Relaxed structures from a DFT study of these cases:
- a regular As-As bond with added 2 H near the interface of Al2O3 on As-terminated In0.5Ga0.5As(001)
- a regular As-As bond near the interface of Al2O3 on As-terminated In0.5Ga0.5As(001)

They can include metastable forms and reference structures, such as a clean host or a free molecule. Learned potentials proposed many of the starting structures, and made any amorphous part.

A periodic cell (Al58As56Ga24H6In24O81, charge +2), relaxed in r2SCAN:
249
Lattice="11.849 0 0 0 11.7451 0 -0.5169 -0.4714 31.2563" pbc="T T T"
As 0.903 0.716 0.232
As 4.134 4.709 0.235
As 7.963 2.073 0.283
As 8.108 7.74 0.269
As 10.637 4.826 0.42
H 5.246 5.726 0.444
As 0.66 6.492 0.531
As 3.453 9.337 0.652
As 9.592 9.696 0.657
In 11.792 2.743 1.568
In 5.781 8.717 1.561
Ga 2.631 11.454 1.607
In 5.711 2.923 1.701
Ga 8.517 -0.004 1.765
Ga 2.613 5.707 1.927
Ga 8.991 5.931 1.866
In 11.677 8.604 1.898
As 4.087 1.29 3.011
As 10.077 1.379 3.122
As 7.375 4.407 3.116
As 4.175 7.188 3.192
As 7.242 10.162 3.219
As 1.404 4.097 3.305
As 1.381 10.124 3.309
As 10.12 7.275 3.521
Ga 8.677 2.824 4.57
In 5.639 11.656 4.631
Ga 2.837 2.706 4.67
In 5.702 5.705 4.684
Ga 2.79 8.632 4.67
In 11.574 11.606 4.665
In 11.704 5.63 4.767
Ga 8.636 8.738 4.763
As 1.411 1.277 6.122
As 7.306 1.353 6.07
As 4.103 10.15 6.135
As 4.155 4.189 6.154
As 10.006 4.22 6.155
As 1.437 7.173 6.157
As 7.274 7.21 6.156
As 10.022 10.168 6.197
Ga 8.649 -0.099 7.573
In 5.753 2.764 7.626
In 11.66 2.761 7.565
Ga 2.779 5.687 7.568
Ga 8.658 5.738 7.586
In 11.645 8.641 7.592
In 5.692 8.688 7.602
Ga 2.743 11.578 7.613
As 10.043 1.318 9.039
As 1.392 4.256 9.035
As 4.12 7.158 9.035
As 7.297 10.169 9.046
As 4.123 1.309 9.088
As 7.315 4.275 9.089
As 10.021 7.193 9.074
As 1.39 10.105 9.085
In 11.63 -0.148 10.502
Ga 2.761 2.819 10.494
Ga 8.714 2.797 10.481
In 5.691 5.734 10.539
In 11.607 5.675 10.498
Ga 2.752 8.587 10.487
Ga 8.636 8.695 10.496
In 5.733 -0.143 10.553
As 1.362 1.388 11.938
As 4.156 10.033 11.938
As 7.352 1.377 11.985
As 10.054 4.189 12.015
As 4.098 4.27 12.045
As 1.369 7.124 11.959
As 7.279 7.217 11.998
As 10.01 10.157 11.972
Ga 2.739 -0.189 13.195
In 11.573 8.583 13.337
Ga 8.737 -0.041 13.44
Ga 8.627 5.674 13.359
In -0.185 2.778 13.548
In 5.799 2.865 13.462
Ga 2.676 5.699 13.496
In 5.702 8.638 13.544
As 1.251 10.253 14.612
As 4.138 1.211 14.677
As 10.015 7.055 14.798
As 7.46 10.169 14.876
As 7.304 4.385 15.024
As 3.972 7.2 14.986
As 10.075 1.373 15.117
As 1.388 4.194 15.119
In 5.943 0.106 16.141
Ga 2.596 8.929 16.103
Ga 2.9 2.536 16.288
Ga 8.892 8.651 16.269
In -0.254 11.394 16.44
Ga 8.698 2.965 16.504
In 5.509 5.696 16.509
In 11.518 5.707 16.462
H 5.903 8.873 17.079
As 0.681 7.934 17.437
As 6.856 7.775 17.48
H 4.714 10.917 17.53
As 1.94 0.566 17.723
As 4.58 3.526 17.715
H 8.491 0.389 17.825
As 7.383 1.422 17.912
As 10.618 9.423 17.907
As 3.352 10.313 18.018
As 9.99 4.53 18.277
H 1.135 7.728 18.869
Al 3.042 3.987 19.415
O 9.681 -0.217 19.75
O 1.435 4.689 19.753
O 6.891 5.946 19.841
O 0.045 1.992 19.92
Al -0.138 3.785 19.887
Al 6.941 7.9 19.924
Al 8.643 5.749 20.004
Al 1.596 1.067 20.081
O 6.933 9.7 20.12
O 4.641 0.362 20.33
Al 7.503 1.814 20.435
O 2.797 2.446 20.417
O 8.783 7.532 20.416
Al 10.457 1.086 20.517
O 9.2 2.38 20.543
O 3.844 5.195 20.536
Al 8.399 10.691 20.499
O 6.057 2.831 20.735
Al 4.481 1.968 20.797
Al 5.747 10.902 20.815
Al 5.481 5.807 20.884
Al 2.155 5.866 21.042
O 7.242 0.184 21.088
O 5.457 7.586 21.063
O 1.181 -0.1 21.28
O 2.661 7.543 21.41
O 11.186 3.889 21.618
O 8.754 4.996 21.627
O 0.408 6.418 21.598
Al 9.878 8.264 21.683
O -0.275 8.922 21.845
O 9.15 9.885 21.878
Al 9.374 3.372 22.043
Al 4.15 8.36 22.044
O 4.783 10.07 22.084
O 10.556 0.791 22.291
O 6.234 5.181 22.409
Al 1.111 7.882 22.393
Al 0.68 10.431 22.387
O 4.342 2.716 22.496
Al 6.134 3.387 22.481
O 2.015 4.815 22.521
O 7.772 2.562 22.569
Al 0.207 5.036 22.657
Al 2.738 3.32 22.983
Al 7.929 5.938 22.953
O 9.315 7.187 23.006
O 1.977 9.425 23.032
Al 9.743 10.853 23.242
Al 11.424 1.89 23.386
O 1.258 2.485 23.397
O 5.891 0.794 23.717
O 10.089 3.036 23.704
O 4.128 7.737 23.735
Al 4.802 11.006 23.652
O 11.426 10.744 23.824
O 8.491 0.062 24.011
Al 7.482 1.515 24.006
O 1.25 7.329 24.092
O 3.552 0.54 24.178
O 7.111 7.117 24.22
O 6.127 3.175 24.305
O -0.385 5.194 24.341
O 8.307 4.874 24.403
O 6.163 10.077 24.426
Al 4.66 1.948 24.506
O 9.077 9.479 24.532
Al 8.831 7.754 24.64
Al 2.601 8.591 24.59
O 3.276 3.336 24.717
Al 5.422 7.209 24.809
Al 9.964 4.34 24.944
O 3.788 9.982 24.886
Al 7.752 10.5 25.011
O -0.043 1.397 25.052
Al 6.694 4.623 25.157
Al 1.497 2.373 25.313
O 5.149 5.504 25.304
Al 0.823 6.136 25.344
Al -0.137 -0.302 25.425
Al 3.035 -0.295 25.728
O 7.904 1.681 25.81
Al 3.64 4.659 25.899
O 1.367 10.739 25.941
O 2.475 5.907 25.961
O 9.594 6.974 25.958
Al 5.358 9.866 26.045
O 2.476 1.303 26.343
O 4.973 1.973 26.303
O 0.973 3.676 26.309
O 5.359 8.107 26.34
O 2.25 8.438 26.341
O 10.304 0.027 26.497
O 9.864 3.471 26.474
Al 9.54 1.674 26.619
O 7.151 10.27 26.64
Al 6.584 2.314 26.823
O 6.829 4.079 26.793
O 0.3 6.733 26.924
O 4.44 11.123 26.918
Al 10.58 7.562 27.276
O 11.155 9.259 27.277
Al 1.148 9.554 27.362
O 3.538 3.863 27.508
Al 2.147 6.982 27.515
Al 3.515 2.043 27.601
Al 1.112 3.663 28.044
Al 10.642 10.828 28.021
Al 5.223 7.62 28.075
Al 9.707 3.705 28.343
O 3.852 6.522 28.26
Al 7.724 10.008 28.306
O 9.4 1.926 28.388
Al 6.772 4.848 28.388
O 6.607 6.585 28.442
O 8.451 8.451 28.366
O 0.488 11.139 28.376
O 6.926 2.01 28.48
O 1.876 2.14 28.67
O 11.363 4.104 28.733
O 1.69 5.314 28.73
O 1.781 8.448 28.682
Al 4.773 11.217 28.692
O 8.48 4.913 28.786
O 4.714 9.158 28.805
O 9.075 11.108 28.769
O 4.482 1.337 28.944
O 10.357 6.755 28.862
Al 3.638 4.901 29.031
Al 8.459 6.856 29.126
O 6.569 11.155 29.056
O 2.99 11.041 29.212
Al 8.025 0.794 29.259
O 5.449 4.098 29.262
Al 1.562 0.457 29.383
Al -0.08 5.737 29.393
Al 3.067 9.277 29.609
Al 5.693 2.356 29.754
H 9.51 9.427 30.488

A periodic cell (Al58As56Ga24H6In24O81, charge +1, net moment 1 μB), relaxed in r2SCAN:
249
Lattice="11.849 0 0 0 11.7451 0 -0.5169 -0.4714 31.2563" pbc="T T T"
As 0.921 0.72 0.228
As 4.138 4.705 0.217
As 7.957 2.064 0.258
As 8.121 7.738 0.262
As 10.653 4.829 0.41
H 5.25 5.725 0.414
As 0.676 6.496 0.513
As 3.47 9.34 0.638
As 9.607 9.695 0.643
In 11.807 2.746 1.564
In 5.797 8.716 1.555
Ga 2.65 11.456 1.602
In 5.726 2.927 1.69
Ga 8.529 -0.004 1.753
Ga 2.628 5.708 1.915
Ga 9.008 5.931 1.862
In 11.695 8.606 1.891
As 4.108 1.292 3.008
As 10.092 1.378 3.112
As 7.393 4.407 3.11
As 4.194 7.186 3.184
As 7.26 10.162 3.211
As 1.423 4.102 3.299
As 1.402 10.124 3.306
As 10.142 7.275 3.514
Ga 8.697 2.822 4.571
In 5.662 11.656 4.634
Ga 2.858 2.712 4.668
In 5.725 5.708 4.685
Ga 2.817 8.633 4.672
In 11.595 11.611 4.663
In 11.727 5.634 4.771
Ga 8.661 8.741 4.762
As 1.433 1.282 6.118
As 7.332 1.351 6.072
As 4.134 10.145 6.139
As 4.181 4.191 6.154
As 10.032 4.218 6.154
As 1.466 7.174 6.16
As 7.302 7.211 6.153
As 10.05 10.168 6.196
Ga 8.678 -0.101 7.583
In 5.777 2.762 7.633
In 11.689 2.764 7.579
Ga 2.811 5.69 7.582
Ga 8.686 5.738 7.591
In 11.68 8.647 7.601
In 5.732 8.688 7.618
Ga 2.767 11.58 7.612
As 10.075 1.314 9.046
As 1.426 4.255 9.046
As 4.156 7.162 9.046
As 4.15 1.299 9.087
As 7.342 4.276 9.087
As 10.057 7.192 9.073
As 1.42 10.116 9.09
As 7.342 10.165 9.063
In 11.654 -0.151 10.529
Ga 2.791 2.805 10.509
Ga 8.737 2.794 10.487
In 11.648 5.689 10.512
Ga 2.801 8.612 10.5
Ga 8.697 8.693 10.525
In 5.755 -0.156 10.564
In 5.718 5.722 10.558
As 1.397 1.371 11.96
As 7.373 1.368 11.976
As 10.09 4.189 12.004
As 1.415 7.155 11.952
As 7.317 7.216 11.993
As 4.193 10.039 11.978
As 10.065 10.149 12.024
As 4.138 4.237 12.051
Ga 2.804 -0.155 13.266
Ga 8.677 5.684 13.354
In -0.155 8.63 13.407
Ga 8.721 -0.057 13.459
In 5.812 2.802 13.5
Ga 2.721 5.71 13.465
In -0.159 2.776 13.55
In 5.775 8.643 13.576
As 1.417 10.235 14.748
As 4.179 1.203 14.77
As 10.078 7.075 14.777
As 7.444 10.215 14.938
As 7.345 4.365 14.984
As 4.043 7.152 14.965
As 10.087 1.351 15.08
As 1.391 4.272 15.068
Ga 2.88 2.662 16.244
Ga 8.948 8.679 16.228
Ga 2.778 8.863 16.25
In 5.646 -0.239 16.406
In -0.236 11.41 16.433
Ga 8.683 2.912 16.458
In 5.581 5.663 16.499
In 11.534 5.743 16.487
H 5.979 8.756 17.105
H 2.836 -0.167 17.543
As 7.005 7.68 17.453
As 0.755 7.936 17.486
As 1.745 0.926 17.679
As 4.574 3.544 17.727
H 8.432 0.341 17.77
As 7.313 1.367 17.789
As 10.67 9.432 17.902
As 4.195 9.929 17.96
As 9.975 4.508 18.251
H 1.126 7.702 18.935
Al 3.017 3.991 19.416
O 9.622 -0.227 19.744
O 1.407 4.689 19.749
O 6.876 5.904 19.847
Al -0.173 3.789 19.883
Al 6.937 7.858 19.897
O -0.009 1.997 19.972
Al 8.633 5.721 19.992
Al 1.567 1.109 20.103
O 6.92 9.646 20.096
Al 7.45 1.767 20.226
O 4.516 0.37 20.315
O 8.776 7.501 20.411
Al 10.394 1.078 20.507
O 9.123 2.357 20.535
O 2.762 2.49 20.503
Al 8.333 10.679 20.49
O 3.821 5.184 20.552
Al 5.633 10.85 20.643
O 6.066 2.802 20.727
Al 4.469 1.975 20.798
Al 5.468 5.777 20.887
O 7.133 0.173 20.963
Al 2.129 5.863 21.04
O 5.451 7.553 21.055
O 1.165 -0.108 21.256
O 2.636 7.54 21.4
O 11.144 3.896 21.607
O 8.734 4.978 21.62
O 0.383 6.417 21.593
Al 9.85 8.259 21.67
O -0.304 8.922 21.833
O 9.113 9.882 21.867
Al 9.329 3.345 22.037
Al 4.143 8.344 22.008
O 4.751 10.057 22.024
O 10.519 0.772 22.28
O 6.223 5.156 22.415
Al 1.085 7.882 22.381
Al 0.659 10.429 22.363
O 4.357 2.702 22.5
Al 6.154 3.355 22.476
O 1.983 4.807 22.517
O 7.779 2.577 22.648
Al 0.174 5.031 22.643
Al 2.72 3.293 22.907
Al 7.917 5.922 22.938
O 9.3 7.175 22.996
O 1.945 9.423 23.021
Al 9.731 10.855 23.215
O 1.245 2.457 23.349
Al 11.411 1.876 23.359
Al 4.797 10.996 23.593
O 5.884 0.778 23.725
O 10.094 3.026 23.693
O 4.11 7.732 23.709
O 11.411 10.742 23.807
O 8.475 0.042 24.004
Al 7.472 1.496 24.016
O 3.537 0.532 24.139
O 1.232 7.327 24.081
O 7.095 7.1 24.213
O 6.092 3.171 24.316
O 11.443 5.194 24.332
O 8.298 4.872 24.4
O 6.144 10.046 24.382
Al 4.642 1.945 24.474
O 9.067 9.46 24.519
Al 8.818 7.737 24.628
Al 2.586 8.588 24.564
O 3.237 3.323 24.678
Al 5.402 7.202 24.784
Al 9.951 4.324 24.926
O 3.775 9.978 24.851
O -0.044 1.394 25.027
Al 7.73 10.469 24.974
Al 6.674 4.625 25.134
Al 1.499 2.376 25.268
O 5.124 5.501 25.287
Al 0.809 6.128 25.326
Al -0.143 -0.3 25.403
Al 3.023 -0.297 25.689
O 7.892 1.669 25.811
Al 3.616 4.645 25.86
O 2.461 5.902 25.944
O 1.355 10.736 25.926
O 9.578 6.971 25.957
Al 5.334 9.858 26.003
O 2.462 1.297 26.312
O 4.949 1.965 26.284
O 0.961 3.67 26.28
O 5.337 8.1 26.317
O 2.244 8.437 26.322
O 10.305 0.029 26.483
O 9.852 3.463 26.462
Al 9.528 1.668 26.608
O 7.128 10.255 26.606
Al 6.562 2.319 26.797
O 6.814 4.083 26.774
O 0.293 6.727 26.912
O 4.422 11.112 26.889
Al 10.575 7.557 27.262
O 11.148 9.253 27.265
Al 1.142 9.553 27.344
O 3.521 3.857 27.478
Al 2.141 6.981 27.489
Al 3.502 2.036 27.569
Al 1.1 3.655 28.013
Al 10.632 10.824 28
Al 5.21 7.617 28.051
O 3.84 6.519 28.243
Al 9.694 3.701 28.323
Al 7.707 10.005 28.271
O 9.386 1.923 28.378
Al 6.759 4.846 28.368
O 6.595 6.583 28.429
O 8.435 8.45 28.356
O 0.476 11.133 28.367
O 6.909 2.012 28.456
O 1.863 2.132 28.644
O 11.352 4.099 28.711
O 1.682 5.299 28.713
O 1.775 8.444 28.664
O 9.06 11.104 28.739
Al 4.759 11.211 28.66
O 8.468 4.909 28.773
O 10.348 6.751 28.849
O 4.706 9.154 28.785
O 4.465 1.331 28.92
Al 3.622 4.894 29.002
O 6.556 11.156 29.023
Al 8.449 6.854 29.109
Al 8.009 0.792 29.229
O 5.433 4.094 29.237
O 2.981 11.034 29.19
Al 1.556 0.452 29.363
Al -0.087 5.729 29.374
Al 3.062 9.271 29.591
Al 5.676 2.352 29.729
H 9.523 9.423 30.473

A periodic cell (Al58As56Ga24H6In24O81), relaxed in r2SCAN:
249
Lattice="11.849 0 0 0 11.7451 0 -0.5169 -0.4714 31.2563" pbc="T T T"
As 0.929 0.752 0.23
As 7.946 2.083 0.236
As 4.142 4.725 0.212
As 8.119 7.749 0.263
As 10.671 4.873 0.41
H 5.252 5.751 0.386
As 0.695 6.537 0.504
As 3.476 9.376 0.648
As 9.602 9.713 0.641
In 11.813 2.782 1.563
In 5.8 8.737 1.563
Ga 2.656 11.495 1.607
Ga 8.527 0.024 1.745
In 5.729 2.964 1.687
Ga 2.637 5.741 1.912
Ga 9.015 5.964 1.867
In 11.7 8.641 1.89
As 4.111 1.331 3.014
As 10.088 1.413 3.105
As 7.397 4.44 3.111
As 4.194 7.217 3.192
As 7.257 10.198 3.212
As 1.425 4.141 3.299
As 1.401 10.165 3.309
As 10.146 7.312 3.518
In 5.659 -0.052 4.643
Ga 8.696 2.857 4.577
Ga 2.856 2.753 4.676
In 5.727 5.742 4.695
Ga 2.812 8.671 4.677
In 11.591 11.654 4.669
In 11.729 5.67 4.78
Ga 8.661 8.78 4.766
As 1.421 1.334 6.124
As 7.325 1.394 6.078
As 4.123 10.188 6.145
As 4.174 4.233 6.164
As 10.027 4.258 6.158
As 1.459 7.218 6.168
As 7.297 7.256 6.158
As 10.043 10.213 6.201
Ga 2.753 -0.115 7.621
Ga 8.669 -0.057 7.596
In 5.769 2.804 7.649
In 11.68 2.815 7.603
Ga 2.802 5.737 7.598
Ga 8.681 5.783 7.601
In 5.721 8.731 7.629
In 11.671 8.692 7.616
As 4.132 1.347 9.095
As 10.062 1.36 9.059
As 1.408 4.318 9.066
As 7.334 4.326 9.094
As 4.144 7.209 9.059
As 10.045 7.24 9.084
As 1.402 10.175 9.097
As 7.324 10.214 9.072
Ga 8.726 2.845 10.507
Ga 2.773 2.858 10.526
Ga 2.786 8.674 10.507
Ga 8.678 8.741 10.54
In 5.733 -0.107 10.583
In 11.632 -0.103 10.562
In 5.71 5.769 10.576
In 11.636 5.758 10.554
As 1.378 1.428 11.973
As 7.344 1.427 11.982
As 10.075 4.242 12.023
As 1.387 7.263 11.977
As 7.302 7.267 12.009
As 4.173 10.086 11.994
As 10.019 10.204 12.042
As 4.118 4.295 12.056
Ga 2.779 -0.104 13.284
Ga 8.658 5.736 13.384
Ga 8.678 0.006 13.489
In 5.78 2.849 13.521
Ga 2.703 5.795 13.457
In -0.192 8.729 13.466
In -0.172 2.834 13.588
In 5.764 8.696 13.603
As 4.177 1.221 14.782
As 10.075 7.111 14.807
As 1.362 10.363 14.798
As 1.429 4.346 15.034
As 7.316 4.404 15.002
As 4.033 7.205 14.982
As 7.407 10.269 14.984
As 10.064 1.38 15.082
Ga 2.874 2.68 16.237
Ga 8.966 8.745 16.247
Ga 2.718 8.913 16.213
In 5.562 -0.234 16.488
Ga 8.677 2.943 16.465
In 5.566 5.702 16.538
In 11.531 5.721 16.497
In -0.162 -0.125 16.585
H 6.036 8.815 17.059
As 7.004 7.738 17.457
As 0.733 7.948 17.453
H 8.425 0.326 17.739
As 4.586 3.547 17.737
As 7.309 1.355 17.788
As 1.265 1.773 17.788
As 10.708 9.499 17.906
As 3.672 10.34 17.946
As 9.96 4.46 18.241
H 4.523 9.249 18.61
H 1.159 7.752 18.894
Al 2.955 3.92 19.392
O 9.607 -0.292 19.75
Al -0.117 3.637 19.779
O 1.396 4.681 19.767
O 6.854 5.908 19.829
Al 6.919 7.846 19.903
Al 8.613 5.703 19.959
Al 1.576 1.055 20.117
O 6.885 9.64 20.13
Al 7.463 1.728 20.218
O 4.58 0.363 20.338
O -0.02 1.893 20.288
O 8.765 7.484 20.408
O 9.131 2.289 20.545
O 3.812 5.134 20.545
Al 8.334 10.625 20.52
Al 10.361 0.983 20.575
O 2.761 2.479 20.672
O 6.106 2.794 20.723
Al 4.508 1.977 20.792
Al 5.683 10.87 20.757
Al 5.448 5.75 20.875
O 7.18 0.154 21.03
Al 2.128 5.828 21.036
O 5.434 7.533 21.061
O 1.254 -0.216 21.249
O 2.645 7.506 21.411
O 11.1 3.939 21.508
O 8.696 4.955 21.586
O 0.388 6.411 21.596
Al 9.861 8.215 21.669
O -0.3 8.891 21.857
O 9.105 9.823 21.894
Al 9.353 3.346 21.985
Al 4.133 8.318 22.029
O 4.75 10.035 22.056
O 10.498 0.624 22.331
O 6.218 5.141 22.41
Al 1.093 7.843 22.399
Al 0.677 10.384 22.379
O 4.418 2.657 22.516
Al 6.188 3.339 22.476
O 1.963 4.748 22.496
Al 0.157 4.99 22.584
O 7.807 2.561 22.659
Al 2.704 3.189 22.733
Al 7.915 5.891 22.919
O 9.296 7.136 22.995
O 1.963 9.376 23.042
Al 9.747 10.792 23.244
Al 11.422 1.792 23.325
O 1.249 2.373 23.294
O 10.135 2.981 23.627
Al 4.794 10.966 23.623
O 5.894 0.737 23.739
O 4.115 7.705 23.727
O 11.435 10.668 23.849
O 8.478 -0.013 24.022
Al 7.489 1.451 24
O 3.541 0.5 24.136
O 1.244 7.285 24.099
O 7.096 7.045 24.232
O 6.112 3.148 24.32
O 11.443 5.157 24.292
Al 4.638 1.937 24.432
O 8.322 4.835 24.374
O 6.141 9.998 24.396
O 9.063 9.409 24.543
O 3.215 3.285 24.614
Al 8.819 7.686 24.632
Al 2.588 8.545 24.58
Al 5.402 7.167 24.796
Al 9.972 4.262 24.872
O 3.772 9.95 24.874
O -0.034 1.37 25.013
Al 7.726 10.425 24.986
Al 6.693 4.613 25.116
Al 1.525 2.37 25.203
O 5.127 5.463 25.28
Al 0.827 6.044 25.309
Al -0.122 -0.318 25.413
Al 3.025 -0.312 25.692
O 7.902 1.642 25.798
Al 3.611 4.594 25.808
O 2.487 5.879 25.937
O 9.566 6.939 25.976
Al 5.328 9.829 26.017
O 1.367 10.721 25.961
O 0.973 3.673 26.225
O 2.455 1.29 26.288
O 4.94 1.96 26.261
O 5.339 8.069 26.328
O 2.247 8.415 26.338
O 9.868 3.425 26.423
O 10.318 0.003 26.486
Al 9.532 1.634 26.591
O 7.117 10.235 26.62
Al 6.56 2.307 26.756
O 6.837 4.069 26.759
O 0.306 6.677 26.891
O 4.427 11.103 26.892
Al 10.605 7.514 27.243
O 11.153 9.217 27.271
Al 1.145 9.528 27.358
Al 3.5 2.018 27.541
O 3.509 3.836 27.452
Al 2.145 6.951 27.479
Al 1.103 3.64 27.967
Al 10.623 10.788 27.998
Al 5.212 7.593 28.06
Al 9.695 3.687 28.275
O 3.838 6.502 28.254
Al 7.689 9.996 28.287
O 9.379 1.913 28.359
O 6.897 1.989 28.42
Al 6.764 4.822 28.353
O 6.597 6.557 28.435
O 8.407 8.445 28.392
O 0.459 11.102 28.39
O 1.849 2.115 28.614
O 11.351 4.079 28.676
O 1.681 5.27 28.701
O 1.773 8.414 28.675
O 9.05 11.096 28.732
Al 4.751 11.202 28.66
O 8.474 4.886 28.762
O 10.351 6.733 28.838
O 4.704 9.135 28.787
O 4.45 1.32 28.909
Al 3.618 4.869 28.979
O 6.544 11.151 29.036
Al 8.45 6.837 29.103
Al 8.005 0.791 29.21
O 5.427 4.072 29.214
O 2.969 11.016 29.178
Al 1.548 0.443 29.349
Al -0.091 5.698 29.37
Al 3.059 9.254 29.59
Al 5.676 2.332 29.699
H 9.52 9.436 30.471
